Hexagonal TiHI from first principles

TiHI was modelled from VHI (P63/mmc; itself a randomly generated crystal) by replacing V by Ti.

Method
PBE: plane-wave DFT (GPAW), gave the structure
SevenNet-0: machine-learned potential, relaxed for itself
LDA: plane-wave DFT (VASP), relaxed for itself

Computing times, on virtual CPUs of a shared server
Method | k-points | One run
PBE (GPAW) | 9×9×5 | 2 min on 2 CPUs
LDA (VASP) | 9×9×5 | not given
r2SCAN (VASP) | 9×9×5 | not given
SevenNet-0 | n/a | under 1 s on 1 CPU
One run is the wall time to compute the 6-atom cell from scratch, at fixed geometry with those k-points, plus any analysis of its bands, orbitals and charges, which differs between methods.

A machine-learned potential finds that this structure, once disturbed, distorts and gains at least 215 meV per atom. The density of states is a broadened average over interpolated bands, and can be 20% or more from the value at the Fermi level itself. The formation energy's elemental references include the I2 molecule. Bulk TiHI was computed with parallel spins. At its relaxed geometry under PBE, the lower of two antiparallel starts ends about 85 meV per magnetic atom higher, and no other order was tried.

Structure
The crystal is hexagonal (P63/mmc). Its primitive cell in POSCAR format:
TiHI
1.0
4.8536 0 0
-2.4268 4.2034 0
0 0 7.3064
H Ti I
2 2 2
Direct
0 0 0
0 0 0.5
0 0 0.25
0 0 0.75
0.6667 0.3333 0.25
0.3333 0.6667 0.75

Stability
At 0 K, local-orbital PBEsol in the program SIESTA finds it unstable, with imaginary vibration at the zone centre (down to 284i cm⁻¹).

Properties
Property | PBE | SevenNet-0 | LDA
Formation energy (eV/atom) | −0.079 | −0.228 | n/a
Spin moment per atom (μB) | 0.67 | n/a | 0.00
Volume per atom (Å³) | 24.84 | 23.82 | n/a
Density of states at E_F (states/eV per atom) | 0.99 | n/a | 1.18
Highest phonon at Γ (cm⁻¹) | n/a | 2576 | n/a

It has no band gap in PBE, and the states at the Fermi level are mainly Ti d. Local-orbital PBE in the program CP2K has no result, as it didn't converge within the allowed steps.